Relaxed structures from a DFT study of Ag substituting for Si at the (110) twin boundary in MnP-type NiSi

They can include metastable forms and reference structures, such as a clean host or a free molecule. Learned potentials proposed many of the starting structures, and made any amorphous part.

A periodic cell (AgNi48Si47), relaxed in r2SCAN:
96
Lattice="10.2221 0 0 0 10.034 0 0 0 11.1379" pbc="T T T"
Si 6.028 4.178 0.445
Si 6.028 7.529 0.445
Si 6.047 0.836 0.462
Si 0.913 4.165 0.453
Si 0.914 7.541 0.454
Ag 0.952 0.837 0.586
Ni 2.524 5.852 1.046
Ni 7.619 5.853 1.035
Ni 7.615 2.525 1.057
Ni 2.61 2.672 1.076
Ni 2.61 9.036 1.076
Ni 7.616 9.181 1.057
Ni 5.098 2.511 1.724
Ni 5.087 5.854 1.726
Ni 10.188 5.854 1.724
Ni 5.097 9.198 1.723
Ni 10.063 2.695 1.838
Ni 10.063 9.012 1.837
Si 3.423 0.838 2.22
Si 8.612 0.836 2.292
Si 3.505 4.228 2.36
Si 8.534 4.238 2.358
Si 3.504 7.48 2.359
Si 8.533 7.47 2.357
Si 1.625 2.538 3.204
Si 1.625 9.169 3.203
Si 6.752 2.494 3.252
Si 1.651 5.854 3.253
Si 6.74 5.854 3.265
Si 6.752 9.213 3.251
Ni 0.046 0.838 3.818
Ni 5.116 0.836 3.806
Ni 0.029 4.237 3.871
Ni 5.165 4.184 3.854
Ni 0.029 7.471 3.87
Ni 5.164 7.524 3.854
Ni 2.577 0.836 4.47
Ni 7.714 0.837 4.511
Ni 2.599 4.182 4.527
Ni 7.694 4.178 4.532
Ni 2.599 7.527 4.527
Ni 7.694 7.531 4.532
Si 4.188 2.499 5.088
Si 9.317 2.518 5.085
Si 4.197 5.854 5.12
Si 9.291 5.855 5.149
Si 4.189 9.209 5.089
Si 9.317 9.191 5.084
Si 0.919 0.837 6.016
Si 6.02 0.837 6.006
Si 0.914 4.194 6.038
Si 6.02 4.184 6.047
Si 0.913 7.513 6.037
Si 6.019 7.524 6.047
Ni 2.515 2.513 6.602
Ni 7.627 2.508 6.603
Ni 2.518 5.854 6.626
Ni 7.616 5.854 6.637
Ni 2.514 9.194 6.603
Ni 7.628 9.197 6.602
Ni 5.074 2.505 7.287
Ni 10.186 2.515 7.278
Ni 5.073 5.854 7.312
Ni 10.179 5.854 7.321
Ni 5.074 9.203 7.287
Ni 10.187 9.192 7.278
Si 3.492 0.837 7.846
Si 8.572 0.836 7.853
Si 3.466 4.175 7.884
Si 8.583 4.173 7.886
Si 3.466 7.533 7.884
Si 8.583 7.535 7.887
Si 1.631 2.484 8.818
Si 6.76 2.508 8.803
Si 1.643 5.853 8.819
Si 6.762 5.854 8.828
Si 1.631 9.225 8.82
Si 6.761 9.199 8.803
Ni 10.214 0.837 9.319
Ni 5.188 0.836 9.391
Ni 0.041 4.175 9.398
Ni 5.161 4.183 9.389
Ni 0.042 7.532 9.398
Ni 5.16 7.524 9.389
Ni 2.708 0.839 9.962
Ni 7.716 0.838 10.074
Ni 2.6 4.183 10.068
Ni 7.721 4.167 10.079
Ni 2.6 7.524 10.068
Ni 7.721 7.541 10.08
Si 4.213 2.512 10.657
Si 9.346 2.488 10.709
Si 4.208 5.854 10.661
Si 9.312 5.854 10.662
Si 4.211 9.197 10.656
Si 9.346 9.221 10.709

A periodic cell (AgNi72Si71), relaxed in r2SCAN with the first 24 atoms held:
144
Lattice="5.5689 6.1081 0 -5.5689 6.1081 0 0 0 25.0817" pbc="T T T"
Ni -0.311 5.533 0.007
Ni -0.311 11.641 0.007
Si -0.963 3.313 0.412
Si -0.963 9.421 0.412
Si -1.763 7.01 0.972
Si 3.806 7.011 0.972
Ni 0.387 1.621 1.335
Ni -2.457 4.832 1.305
Ni 3.112 4.832 1.305
Ni 0.387 7.729 1.335
Si -4.619 5.471 1.932
Si 0.95 5.47 1.932
Si -1.834 2.417 23.15
Si -1.834 8.524 23.15
Ni -2.398 4.675 23.747
Ni 3.171 4.675 23.747
Ni 0.327 1.778 23.777
Ni 0.327 7.886 23.777
Si 1.022 3.957 24.109
Si 1.022 10.065 24.109
Si -3.747 6.367 24.67
Si 1.822 6.367 24.67
Ni -3.096 8.587 25.075
Ni 2.473 8.587 25.075
Si 1.889 3.083 2.237
Si 1.89 9.191 2.237
Ni -0.349 3.763 2.729
Ni -0.345 9.869 2.731
Ni -3.113 6.902 2.862
Ni 2.457 6.902 2.865
Si -0.904 1.537 3.273
Si -0.907 7.643 3.271
Si -1.854 5.168 3.635
Si 3.722 5.168 3.628
Ni -2.441 2.943 4.195
Ni -5.225 5.927 4.162
Ni 0.343 5.926 4.16
Ni -2.441 9.052 4.196
Si 0.941 3.662 4.642
Si 0.943 9.777 4.65
Si -3.715 7.347 5.091
Si 1.858 7.346 5.094
Ni -0.341 1.963 5.535
Ni -0.341 8.08 5.526
Ni -3.126 5.089 5.579
Ni 2.448 5.089 5.56
Si -0.935 5.813 6.068
Si 4.646 5.803 6.075
Si -1.859 3.368 6.455
Si -1.856 9.485 6.465
Ni 0.328 4.084 6.925
Ni -2.448 7.217 6.996
Ni 3.131 7.205 7.008
Ni 0.342 10.195 6.951
Si 0.931 7.95 7.443
Si 0.923 1.846 7.466
Si 1.8 5.512 7.815
Si -3.736 5.52 7.876
Ni -0.353 6.247 8.323
Ni 5.232 6.248 8.345
Ni 2.443 3.254 8.369
Ni 2.455 9.371 8.36
Si -0.904 4.017 8.903
Si -0.916 10.144 8.925
Si -1.869 7.663 9.25
Si 3.704 7.663 9.286
Ni 3.077 5.451 9.62
Ni 0.35 2.297 9.712
Ni 0.318 8.396 9.651
Ni -2.42 5.439 9.759
Si -4.696 6.08 10.33
Si 0.919 6.11 10.288
Si 1.925 3.743 10.632
Si 1.898 9.848 10.576
Ni 2.307 7.714 11.14
Ni -0.29 4.322 11.236
Ni -3.132 7.514 11.171
Ni -0.166 10.318 11.274
Si -1.042 2.124 11.595
Si -1.004 8.23 11.583
Si -1.806 5.826 12.101
Ag 3.683 5.834 12.11
Ni 0.334 6.653 12.545
Ni 0.439 0.661 12.572
Ni 3.041 3.431 12.608
Ni -2.448 3.64 12.553
Si 0.932 2.808 12.974
Si 0.977 8.889 12.958
Si -3.795 5.211 13.501
Si 1.752 5.156 13.506
Ni -0.398 4.489 13.896
Ni -3.076 7.38 13.893
Ni 2.426 7.425 13.945
Ni -0.34 10.568 13.918
Si 4.645 6.741 14.43
Si -0.917 6.748 14.474
Si -1.888 3.032 14.804
Si -1.865 9.131 14.81
Ni 0.339 2.343 15.292
Ni 0.35 8.456 15.315
Ni -2.441 5.33 15.409
Ni 3.12 5.318 15.37
Si 0.904 4.579 15.823
Si 0.926 10.693 15.822
Si 1.864 7.044 16.2
Si -3.709 7.055 16.19
Ni 2.441 3.176 16.746
Ni -0.335 6.304 16.723
Ni 5.228 6.299 16.701
Ni 2.442 9.284 16.759
Si -0.94 2.445 17.205
Si -0.944 8.555 17.214
Si -1.852 4.884 17.635
Si 3.712 4.887 17.621
Ni 0.343 4.148 18.084
Ni -2.446 7.135 18.143
Ni 3.128 7.137 18.142
Ni 0.342 10.256 18.082
Si -4.645 6.417 18.615
Si 0.932 6.419 18.625
Si 1.859 2.747 19.01
Si 1.859 8.856 19.015
Ni -0.335 2.028 19.505
Ni -3.125 5.016 19.55
Ni 2.448 5.015 19.549
Ni -0.336 8.135 19.507
Si -0.926 4.288 19.992
Si -0.926 10.395 19.99
Si -1.842 6.715 20.436
Si 3.728 6.716 20.436
Ni -2.439 2.869 20.92
Ni -5.224 5.996 20.885
Ni 0.345 5.995 20.888
Ni -2.439 8.975 20.917
Si 0.933 2.113 21.448
Si 0.934 8.222 21.45
Si -3.69 4.588 21.809
Si 1.881 4.587 21.809
Ni -0.328 3.846 22.218
Ni -0.329 9.954 22.218
Ni -3.131 6.815 22.351
Ni 2.438 6.815 22.351
Si -0.895 6.136 22.845
Si 4.675 6.136 22.844

A periodic cell (AgNi72Si71), relaxed in r2SCAN with the first 24 atoms held:
144
Lattice="5.5689 6.1081 0 -5.5689 6.1081 0 0 0 25.0817" pbc="T T T"
Ni -0.311 5.533 0.007
Ni -0.311 11.641 0.007
Si -0.963 3.313 0.412
Si -0.963 9.421 0.412
Si -1.763 7.01 0.972
Si 3.806 7.011 0.972
Ni 0.387 1.621 1.335
Ni -2.457 4.832 1.305
Ni 3.112 4.832 1.305
Ni 0.387 7.729 1.335
Si -4.619 5.471 1.932
Si 0.95 5.47 1.932
Si -1.834 2.417 23.15
Si -1.834 8.524 23.15
Ni -2.398 4.675 23.747
Ni 3.171 4.675 23.747
Ni 0.327 1.778 23.777
Ni 0.327 7.886 23.777
Si 1.022 3.957 24.109
Si 1.022 10.065 24.109
Si -3.747 6.367 24.67
Si 1.822 6.367 24.67
Ni -3.096 8.587 25.075
Ni 2.473 8.587 25.075
Si 1.888 3.085 2.24
Si 1.884 9.193 2.239
Ni -0.348 3.762 2.728
Ni -0.35 9.873 2.733
Ni -3.117 6.907 2.854
Ni 2.455 6.903 2.861
Si -0.909 1.539 3.271
Si -0.907 7.653 3.274
Si -1.86 5.168 3.616
Si 3.714 5.17 3.636
Ni 0.349 5.936 4.142
Ni -2.447 2.947 4.192
Ni -5.234 5.923 4.159
Ni -2.442 9.053 4.2
Si 0.942 3.679 4.646
Si 0.931 9.768 4.654
Si 1.861 7.35 5.092
Si -3.741 7.355 5.07
Ni -0.353 1.98 5.525
Ni -3.138 5.09 5.563
Ni 2.45 5.098 5.579
Ni -0.339 8.07 5.551
Si -0.969 5.798 5.99
Si 4.652 5.815 6.085
Si -1.863 3.379 6.464
Si -1.857 9.496 6.465
Ni 0.333 4.097 6.92
Ni -2.479 7.24 6.949
Ni 3.139 7.219 7
Ni 0.354 10.206 6.961
Si 0.923 1.858 7.444
Si 0.955 7.941 7.462
Si -3.7 5.529 7.879
Si 1.81 5.535 7.898
Ni -0.44 6.26 8.11
Ni 5.245 6.261 8.347
Ni 2.438 3.271 8.373
Ni 2.471 9.378 8.38
Si -0.886 4.014 8.901
Si -0.946 10.172 8.874
Si -1.842 7.656 9.229
Si 3.664 7.63 9.3
Ni 0.325 8.539 9.6
Ni 0.338 2.25 9.687
Ni -2.379 5.427 9.798
Ni 3.165 5.395 9.793
Si -4.633 6.089 10.306
Ag 0.706 6.114 10.322
Si 1.839 3.708 10.609
Si 1.9 9.813 10.621
Ni -3.106 7.532 11.217
Ni -0.344 4.106 11.335
Ni 2.471 7.591 11.311
Ni -0.275 10.447 11.257
Si -0.938 8.246 11.53
Si -1.013 2.06 11.613
Si -1.723 5.809 12.118
Si 3.759 5.812 12.101
Ni 3.127 3.608 12.529
Ni 0.342 0.546 12.565
Ni -2.456 3.619 12.595
Ni 0.307 6.773 12.76
Si 0.98 2.803 12.941
Si 0.996 8.942 12.954
Si -3.767 5.216 13.522
Si 1.799 5.228 13.506
Ni -0.36 4.51 13.89
Ni -3.136 7.407 13.893
Ni 2.489 7.409 13.915
Ni -0.372 10.611 13.892
Si -1.007 6.761 14.541
Si 4.643 6.762 14.48
Si -1.858 3.046 14.813
Si -1.897 9.165 14.79
Ni 0.358 2.373 15.296
Ni 0.34 8.454 15.261
Ni -2.466 5.324 15.445
Ni 3.126 5.337 15.424
Si 0.919 4.598 15.827
Si 0.898 10.681 15.827
Si -3.723 7.066 16.205
Si 1.848 7.062 16.195
Ni -0.345 6.305 16.738
Ni 5.23 6.305 16.72
Ni 2.445 3.187 16.758
Ni 2.443 9.285 16.754
Si -0.935 2.451 17.209
Si -0.935 8.562 17.195
Si 3.722 4.886 17.644
Si -1.853 4.879 17.656
Ni 0.344 4.151 18.089
Ni -2.444 7.143 18.14
Ni 3.126 7.141 18.135
Ni 0.345 10.261 18.09
Si -4.641 6.422 18.628
Si 0.933 6.422 18.631
Si 1.86 2.75 19.017
Si 1.863 8.86 19.015
Ni -0.335 2.033 19.509
Ni -0.334 8.139 19.502
Ni -3.124 5.021 19.561
Ni 2.448 5.02 19.554
Si -0.924 4.29 20.001
Si -0.924 10.398 19.998
Si -1.838 6.721 20.437
Si 3.728 6.721 20.436
Ni -2.439 2.87 20.923
Ni -5.224 5.999 20.891
Ni 0.346 6 20.891
Ni -2.437 8.978 20.919
Si 0.933 8.224 21.449
Si 0.935 2.116 21.451
Si -3.691 4.588 21.814
Si 1.881 4.59 21.811
Ni -0.328 3.847 22.223
Ni -0.329 9.955 22.222
Ni -3.131 6.816 22.351
Ni 2.438 6.816 22.352
Si -0.896 6.138 22.846
Si 4.673 6.138 22.847

A periodic cell (AgNi72Si71), relaxed in r2SCAN with the first 24 atoms held:
144
Lattice="5.5689 6.1081 0 -5.5689 6.1081 0 0 0 25.0817" pbc="T T T"
Ni -0.311 5.533 0.007
Ni -0.311 11.641 0.007
Si -0.963 3.313 0.412
Si -0.963 9.421 0.412
Si -1.763 7.01 0.972
Si 3.806 7.011 0.972
Ni 0.387 1.621 1.335
Ni -2.457 4.832 1.305
Ni 3.112 4.832 1.305
Ni 0.387 7.729 1.335
Si -4.619 5.471 1.932
Si 0.95 5.47 1.932
Si -1.834 2.417 23.15
Si -1.834 8.524 23.15
Ni -2.398 4.675 23.747
Ni 3.171 4.675 23.747
Ni 0.327 1.778 23.777
Ni 0.327 7.886 23.777
Si 1.022 3.957 24.109
Si 1.022 10.065 24.109
Si -3.747 6.367 24.67
Si 1.822 6.367 24.67
Ni -3.096 8.587 25.075
Ni 2.473 8.587 25.075
Si 1.884 3.087 2.232
Si 1.886 9.194 2.238
Ni -0.351 3.766 2.731
Ni -0.351 9.874 2.732
Ni -3.116 6.905 2.857
Ni 2.452 6.905 2.863
Si -0.913 1.541 3.268
Si -0.906 7.644 3.268
Si -1.852 5.176 3.633
Si 3.71 5.173 3.637
Ni -2.444 2.952 4.195
Ni -5.232 5.932 4.156
Ni 0.344 5.929 4.165
Ni -2.444 9.057 4.181
Si 0.938 3.672 4.646
Si 0.945 9.786 4.646
Si -3.724 7.356 5.08
Si 1.856 7.351 5.096
Ni -0.357 1.976 5.52
Ni -0.334 8.082 5.517
Ni -3.125 5.1 5.57
Ni 2.437 5.095 5.585
Si -0.932 5.821 6.073
Si 4.633 5.825 6.069
Si -1.825 9.495 6.412
Si -1.865 3.383 6.463
Ni 0.317 4.108 6.942
Ni 0.339 10.219 6.94
Ni -2.447 7.221 6.971
Ni 3.105 7.216 7.015
Si 0.925 1.859 7.428
Si 0.906 7.974 7.462
Si -3.731 5.542 7.863
Si 1.804 5.523 7.906
Ni 2.457 3.29 8.205
Ni -0.388 6.297 8.343
Ni 5.242 6.27 8.302
Ni 2.415 9.41 8.356
Si -0.907 4.054 8.929
Si -0.988 10.164 8.887
Si 3.685 7.749 9.238
Si -1.987 7.697 9.286
Ni 0.243 2.23 9.653
Ni 3.21 5.644 9.708
Ni 0.268 8.412 9.695
Ni -2.474 5.423 9.777
Si -4.717 6.082 10.287
Si 0.899 6.091 10.275
Ag 1.983 3.713 10.636
Si 1.818 9.82 10.608
Ni -0.417 4.391 11.239
Ni 2.378 7.583 11.212
Ni -0.365 10.44 11.242
Ni -3.166 7.408 11.287
Si -1.023 2.181 11.577
Si -1.076 8.267 11.613
Si -1.823 5.826 12.149
Si 3.714 5.851 12.099
Ni 0.313 6.689 12.536
Ni 0.292 0.572 12.553
Ni -2.498 3.616 12.555
Ni 3.212 3.647 12.799
Si 1.02 2.788 12.903
Si 0.947 8.896 12.962
Si -3.799 5.22 13.522
Si 1.74 5.205 13.495
Ni -0.387 4.468 13.865
Ni -3.08 7.388 13.877
Ni 2.451 7.385 13.858
Ni -0.323 10.594 13.941
Si -0.903 6.732 14.481
Si 4.619 6.746 14.463
Si -1.889 3.021 14.786
Si -1.833 9.104 14.876
Ni 0.348 2.34 15.266
Ni 0.375 8.446 15.314
Ni -2.43 5.324 15.409
Ni 3.119 5.287 15.367
Si 0.903 4.564 15.815
Si 0.945 10.684 15.843
Si 1.88 7.025 16.184
Si -3.706 7.053 16.179
Ni -0.327 6.29 16.723
Ni 5.234 6.288 16.701
Ni 2.442 3.167 16.769
Ni 2.46 9.268 16.754
Si -0.924 2.436 17.195
Si -0.927 8.543 17.228
Si -1.845 4.873 17.638
Si 3.718 4.881 17.624
Ni 0.349 4.141 18.086
Ni -2.443 7.126 18.136
Ni 3.136 7.13 18.135
Ni 0.351 10.25 18.09
Si -4.641 6.412 18.616
Si 0.94 6.414 18.623
Si 1.863 2.738 19.02
Si 1.871 8.849 19.015
Ni -0.331 2.025 19.503
Ni 2.453 5.01 19.547
Ni -0.329 8.13 19.509
Ni -3.119 5.013 19.551
Si -0.921 4.284 19.995
Si -0.922 10.391 19.996
Si -1.839 6.714 20.435
Si 3.73 6.715 20.434
Ni -2.434 2.867 20.921
Ni -5.222 5.994 20.884
Ni 0.349 5.994 20.886
Ni -2.435 8.973 20.922
Si 0.935 2.111 21.449
Si 0.937 8.22 21.452
Si -3.687 4.586 21.809
Si 1.883 4.586 21.809
Ni -0.326 3.845 22.221
Ni -0.326 9.953 22.221
Ni -3.13 6.813 22.351
Ni 2.441 6.813 22.35
Si -0.893 6.135 22.844
Si 4.676 6.135 22.843

A periodic cell (AgNi72Si71), relaxed in r2SCAN with the first 24 atoms held:
144
Lattice="5.5689 6.1081 0 -5.5689 6.1081 0 0 0 25.0817" pbc="T T T"
Ni -0.311 5.533 0.007
Ni -0.311 11.641 0.007
Si -0.963 3.313 0.412
Si -0.963 9.421 0.412
Si -1.763 7.01 0.972
Si 3.806 7.011 0.972
Ni 0.387 1.621 1.335
Ni -2.457 4.832 1.305
Ni 3.112 4.832 1.305
Ni 0.387 7.729 1.335
Si -4.619 5.471 1.932
Si 0.95 5.47 1.932
Si -1.834 2.417 23.15
Si -1.834 8.524 23.15
Ni -2.398 4.675 23.747
Ni 3.171 4.675 23.747
Ni 0.327 1.778 23.777
Ni 0.327 7.886 23.777
Si 1.022 3.957 24.109
Si 1.022 10.065 24.109
Si -3.747 6.367 24.67
Si 1.822 6.367 24.67
Ni -3.096 8.587 25.075
Ni 2.473 8.587 25.075
Si 1.893 3.084 2.243
Si 1.885 9.194 2.239
Ni -0.344 3.765 2.725
Ni -0.348 9.871 2.74
Ni -3.112 6.906 2.846
Ni 2.456 6.906 2.859
Si -0.912 1.543 3.272
Si -0.902 7.643 3.272
Si -1.844 5.177 3.629
Si 3.715 5.173 3.644
Ni -5.233 5.928 4.148
Ni -2.439 2.955 4.19
Ni 0.36 5.928 4.156
Ni -2.432 9.055 4.205
Si 0.951 3.682 4.646
Si 0.949 9.791 4.654
Si -3.756 7.358 5.038
Si 1.866 7.353 5.089
Ni -0.345 1.985 5.527
Ni -0.318 8.099 5.523
Ni -3.12 5.096 5.555
Ni 2.471 5.093 5.598
Si -0.928 5.831 6.05
Si 4.673 5.828 6.089
Si -1.851 3.403 6.453
Si -1.817 9.496 6.494
Ni -2.457 7.255 6.814
Ni 0.322 4.125 6.897
Ni 3.159 7.248 6.983
Ni 0.385 10.246 6.973
Si 0.981 1.878 7.444
Si 0.929 7.981 7.459
Si -3.607 5.568 7.916
Si 1.855 5.598 7.857
Ni 2.355 3.481 8.284
Ni -0.247 6.197 8.286
Ni 5.283 6.248 8.358
Ni 2.48 9.364 8.361
Si -0.878 4.012 8.893
Si -0.943 10.105 8.894
Ag -2.064 7.622 9.272
Si 3.715 7.641 9.264
Ni 0.365 2.268 9.69
Ni 0.382 8.402 9.682
Ni 3.141 5.433 9.816
Ni -2.438 5.244 9.91
Si -4.624 6.087 10.342
Si 0.874 6.097 10.295
Si 1.871 3.685 10.61
Si 1.818 9.761 10.622
Ni 2.407 7.527 11.224
Ni -0.335 10.42 11.238
Ni -0.3 4.32 11.252
Ni -3.299 7.57 11.48
Si -1.071 8.236 11.522
Si -1.013 2.148 11.58
Si 3.74 5.838 12.122
Si -1.813 5.858 12.111
Ni -2.47 3.644 12.535
Ni 0.259 0.553 12.606
Ni 3.106 3.65 12.569
Ni 0.301 6.697 12.566
Si 0.936 8.917 12.926
Si 0.956 2.802 12.986
Si -3.803 5.224 13.517
Si 1.759 5.224 13.519
Ni -0.393 4.504 13.885
Ni 2.427 7.41 13.874
Ni -0.387 10.604 13.891
Ni -3.148 7.405 13.965
Si -0.969 6.756 14.486
Si 4.587 6.768 14.499
Si -1.905 3.047 14.787
Si -1.888 9.156 14.806
Ni 0.324 2.367 15.301
Ni 0.333 8.471 15.272
Ni -2.471 5.327 15.426
Ni 3.096 5.333 15.426
Si 0.891 4.593 15.826
Si 0.887 10.695 15.827
Si -3.744 7.058 16.217
Si 1.832 7.068 16.19
Ni -0.358 6.31 16.721
Ni 5.208 6.307 16.726
Ni 2.427 9.294 16.749
Ni 2.429 3.184 16.755
Si -0.958 2.456 17.211
Si -0.948 8.563 17.203
Si -1.866 4.888 17.645
Si 3.702 4.885 17.646
Ni 0.331 4.153 18.087
Ni -2.456 7.146 18.138
Ni 3.108 7.144 18.134
Ni 0.331 10.263 18.09
Si -4.654 6.424 18.63
Si 0.915 6.424 18.624
Si 1.85 2.755 19.018
Si 1.851 8.864 19.014
Ni -0.345 2.037 19.509
Ni -0.345 8.144 19.506
Ni -3.134 5.024 19.557
Ni 2.434 5.023 19.555
Si -0.935 4.294 19.997
Si -0.936 10.402 20
Si -1.848 6.724 20.436
Si 3.719 6.723 20.434
Ni -2.446 2.872 20.921
Ni -5.232 6.001 20.891
Ni 0.338 6.001 20.888
Ni -2.446 8.98 20.922
Si 0.928 8.225 21.449
Si 0.929 2.117 21.452
Si -3.695 4.592 21.813
Si 1.874 4.593 21.813
Ni -0.333 3.849 22.22
Ni -0.333 9.957 22.223
Ni -3.136 6.818 22.353
Ni 2.433 6.819 22.351
Si -0.898 6.139 22.846
Si 4.669 6.139 22.847

A periodic cell (AgNi72Si71), relaxed in r2SCAN with the first 24 atoms held:
144
Lattice="5.5689 6.1081 0 -5.5689 6.1081 0 0 0 25.0817" pbc="T T T"
Ni -0.311 5.533 0.007
Ni -0.311 11.641 0.007
Si -0.963 3.313 0.412
Si -0.963 9.421 0.412
Si -1.763 7.01 0.972
Si 3.806 7.011 0.972
Ni 0.387 1.621 1.335
Ni -2.457 4.832 1.305
Ni 3.112 4.832 1.305
Ni 0.387 7.729 1.335
Si -4.619 5.471 1.932
Si 0.95 5.47 1.932
Si -1.834 2.417 23.15
Si -1.834 8.524 23.15
Ni -2.398 4.675 23.747
Ni 3.171 4.675 23.747
Ni 0.327 1.778 23.777
Ni 0.327 7.886 23.777
Si 1.022 3.957 24.109
Si 1.022 10.065 24.109
Si -3.747 6.367 24.67
Si 1.822 6.367 24.67
Ni -3.096 8.587 25.075
Ni 2.473 8.587 25.075
Si 1.886 3.086 2.237
Si 1.885 9.195 2.236
Ni -0.349 3.767 2.731
Ni -0.35 9.876 2.732
Ni -3.114 6.906 2.864
Ni 2.454 6.908 2.859
Si -0.909 1.544 3.27
Si -0.908 7.651 3.271
Si -1.849 5.177 3.633
Si 3.716 5.178 3.632
Ni -2.443 2.954 4.192
Ni -5.225 5.939 4.158
Ni 0.342 5.934 4.162
Ni -2.442 9.063 4.193
Si 0.941 3.678 4.648
Si 0.941 9.79 4.646
Si -3.713 7.36 5.092
Si 1.854 7.355 5.079
Ni -0.342 1.979 5.529
Ni -0.346 8.094 5.526
Ni -3.125 5.105 5.566
Ni 2.445 5.099 5.575
Si -0.933 5.831 6.075
Si 4.639 5.816 6.061
Si -1.853 3.393 6.451
Si -1.86 9.496 6.463
Ni 0.335 4.115 6.942
Ni 0.334 10.213 6.944
Ni -2.446 7.233 7.008
Ni 3.127 7.225 6.985
Si 0.929 1.861 7.446
Si 0.945 7.964 7.418
Si -3.732 5.533 7.862
Si 1.832 5.537 7.874
Ni -0.349 6.266 8.335
Ni 5.205 6.263 8.311
Ni 2.431 3.291 8.358
Ni 2.458 9.402 8.352
Si -0.937 4.047 8.89
Si -0.936 10.126 8.911
Si -1.876 7.695 9.301
Si 3.675 7.677 9.253
Ni 0.402 8.395 9.558
Ni 0.319 2.325 9.657
Ni -2.447 5.448 9.783
Ni 3.105 5.452 9.782
Si -4.678 6.146 10.233
Si 0.883 6.103 10.298
Si 1.878 3.7 10.638
Si 1.792 9.849 10.591
Ni -0.346 10.655 11.116
Ni -0.322 4.335 11.225
Ni -3.284 7.536 11.181
Ni 2.381 7.569 11.208
Si -1.014 2.166 11.554
Ag -0.965 8.307 11.685
Si -1.813 5.874 12.103
Si 3.697 5.885 12.145
Ni -2.47 3.643 12.506
Ni 0.287 0.568 12.553
Ni 3.011 3.743 12.635
Ni 0.406 6.507 12.596
Si 0.97 2.764 12.951
Si 1.03 8.839 12.969
Si -3.818 5.187 13.47
Si 1.745 5.172 13.623
Ni -3.077 7.349 13.808
Ni -0.371 10.545 13.842
Ni -0.394 4.427 13.9
Ni 2.487 7.344 13.878
Si -0.92 6.707 14.454
Si 4.64 6.708 14.485
Si -1.898 2.999 14.785
Si -1.887 9.101 14.779
Ni 0.346 2.319 15.285
Ni 0.355 8.425 15.282
Ni -2.458 5.3 15.381
Ni 3.128 5.285 15.431
Si 0.905 10.665 15.792
Si 0.885 4.536 15.857
Si -3.7 7.032 16.163
Si 1.858 7.023 16.192
Ni -0.346 6.282 16.718
Ni 5.234 6.277 16.711
Ni 2.44 9.263 16.74
Ni 2.448 3.146 16.755
Si -0.941 2.426 17.202
Si -0.936 8.536 17.195
Si -1.863 4.863 17.624
Si 3.72 4.858 17.643
Ni 0.339 4.129 18.096
Ni -2.445 7.117 18.125
Ni 3.124 7.117 18.135
Ni 0.346 10.239 18.072
Si -4.642 6.406 18.616
Si 0.927 6.401 18.623
Si 1.865 2.73 19.014
Si 1.864 8.843 19.007
Ni -0.335 2.017 19.503
Ni -3.125 5.006 19.546
Ni -0.333 8.124 19.498
Ni 2.448 5.004 19.554
Si -0.93 4.279 19.996
Si -0.918 10.383 19.991
Si -1.845 6.711 20.428
Si 3.728 6.708 20.433
Ni -2.441 2.86 20.918
Ni -5.224 5.99 20.884
Ni 0.344 5.988 20.887
Ni -2.436 8.969 20.92
Si 0.933 2.107 21.448
Si 0.932 8.215 21.446
Si -3.688 4.584 21.808
Si 1.882 4.582 21.811
Ni -0.327 3.842 22.22
Ni -0.326 9.951 22.22
Ni 2.438 6.812 22.35
Ni -3.129 6.811 22.35
Si -0.894 6.134 22.844
Si 4.675 6.135 22.844
